Relaxed point defects in BaCaCdSe3 (Cmcm)

Each is one defect in a periodic cell, named by the atoms that it adds and removes. Nearby atoms may have rearranged, and its site needn't be the most stable one. Unless it was free, the lattice is the bulk crystal's, which may come from another functional.

One Se vacancy (Ba10Ca10Cd10Se29), relaxed in HSE06:
59
Lattice="0 0 11.1609 -10.8865 -7.2247 0 10.8865 -7.2247 0" pbc="T T T"
Ca -6.526 -7.256 0.001
Ca 6.526 -7.256 0.001
Se -2.191 -12.541 0.638
Se 2.191 -12.541 0.638
Se -4.34 -5.282 0.733
Se 4.34 -5.282 0.733
Se 0 -5.239 0.789
Ba 0 -10.894 2.471
Ba -4.348 -10.922 2.734
Ba 4.348 -10.922 2.734
Se -6.531 -8.403 2.807
Se 6.531 -8.403 2.807
Cd -4.338 -6.87 2.794
Cd 4.338 -6.87 2.794
Cd -8.712 -6.85 2.775
Cd 0 -6.843 2.842
Cd 8.712 -6.85 2.775
Ba -2.183 -3.691 2.811
Ba 2.183 -3.691 2.811
Se 0 -1.178 2.759
Se -2.151 -8.412 2.898
Se 2.151 -8.412 2.898
Se -2.167 -12.444 4.791
Se 2.167 -12.444 4.791
Se 0 -5.261 4.924
Se -4.39 -5.237 4.855
Se 4.39 -5.237 4.855
Ca 0 -14.382 5.543
Ca -6.538 -7.203 5.588
Ca 6.538 -7.203 5.588
Ca -2.269 -7.091 5.646
Ca 2.269 -7.091 5.646
Se -2.17 -1.919 6.26
Se 2.17 -1.919 6.26
Se -4.294 -9.169 6.368
Se 4.294 -9.169 6.368
Cd 0 -8.046 7.838
Se 0 -13.229 8.342
Ba 0 -3.583 8.307
Ba -4.328 -3.532 8.312
Ba 4.328 -3.532 8.312
Cd -8.724 -7.586 8.356
Cd -4.331 -7.576 8.432
Cd 4.331 -7.576 8.432
Cd 8.724 -7.586 8.356
Se -2.157 -6.07 8.411
Se 2.157 -6.07 8.411
Se -6.532 -6.049 8.383
Se 6.532 -6.049 8.383
Ba -2.243 -10.777 8.671
Ba 2.243 -10.777 8.671
Se -2.176 -1.978 10.403
Se 2.176 -1.978 10.403
Se -4.372 -9.168 10.525
Se 0 -9.155 10.481
Se 4.372 -9.168 10.525
Ca 0 -0.069 11.117
Ca -2.121 -7.184 11.153
Ca 2.121 -7.184 11.153
